Crystal record: Ta2VRu3 (P63/mmc)

Ta2VRu3 was built from Ta2VFe3 (P63/mmc; itself a constructed crystal) by replacing Fe by Ru.

Structure relaxed by r2SCAN in the program VASP. Also run on that structure: optB88-vdW (VASP). Relaxed separately: PBEsol (GPAW) and the machine-learned potential MACE-MPA-0.

Computing times, on virtual CPUs of a shared Intel Xeon server
Method | k-points | One run
r2SCAN (VASP) | 8×8×4 | not given
r2SCAN (GPAW) | 8×8×4 | 5.8 min on 8 CPUs
PBEsol (GPAW) | 8×8×4 | 2.8 min on 8 CPUs
optB88-vdW (VASP) | 8×8×4 | not given
MS-PBEl (VASP) | 8×8×4 | not given
MACE-MPA-0 | n/a | under 1 s on 1 CPU
One run is the wall time to compute the 12-atom cell from scratch, at fixed geometry with those k-points, plus any analysis of its bands, orbitals and charges, which differs between methods.

A machine-learned potential finds that this structure, once disturbed, distorts and gains at least 9 meV per atom. The density of states is a broadened average over interpolated bands, and can be 20% or more from the value at the Fermi level itself.

The crystal is hexagonal (P63/mmc). Its primitive cell in POSCAR format:
Ta2VRu3
1.0
5.2127 0 0
-2.6063 4.5143 0
0 0 7.7478
V Ru Ta
2 6 4
Direct
0 0 0
0 0 0.5
0.8295 0.6589 0.25
0.1705 0.3411 0.75
0.1705 0.8295 0.75
0.8295 0.1705 0.25
0.3411 0.1705 0.25
0.6589 0.8295 0.75
0.3333 0.6667 0.0573
0.6667 0.3333 0.9427
0.6667 0.3333 0.5573
0.3333 0.6667 0.4427

Property | r2SCAN | PBEsol | MACE-MPA-0 | optB88-vdW
Formation energy (eV/atom) | −0.268 | −0.222 | −0.247 | n/a
Volume per atom (Å³) | 15.19 | 14.94 | 15.23 | n/a
Bulk modulus (GPa) | n/a | n/a | 272 | n/a
Density of states within 0.4 eV of E_F (states/eV per atom) | 1.00 | 1.06 | n/a | 1.08

It has no band gap in r2SCAN, and the states at the Fermi level are mainly Ru d and Ta d.

At 0 K, MACE-MPA-0 finds it unstable, with imaginary vibration at the zone centre (down to 59i cm⁻¹).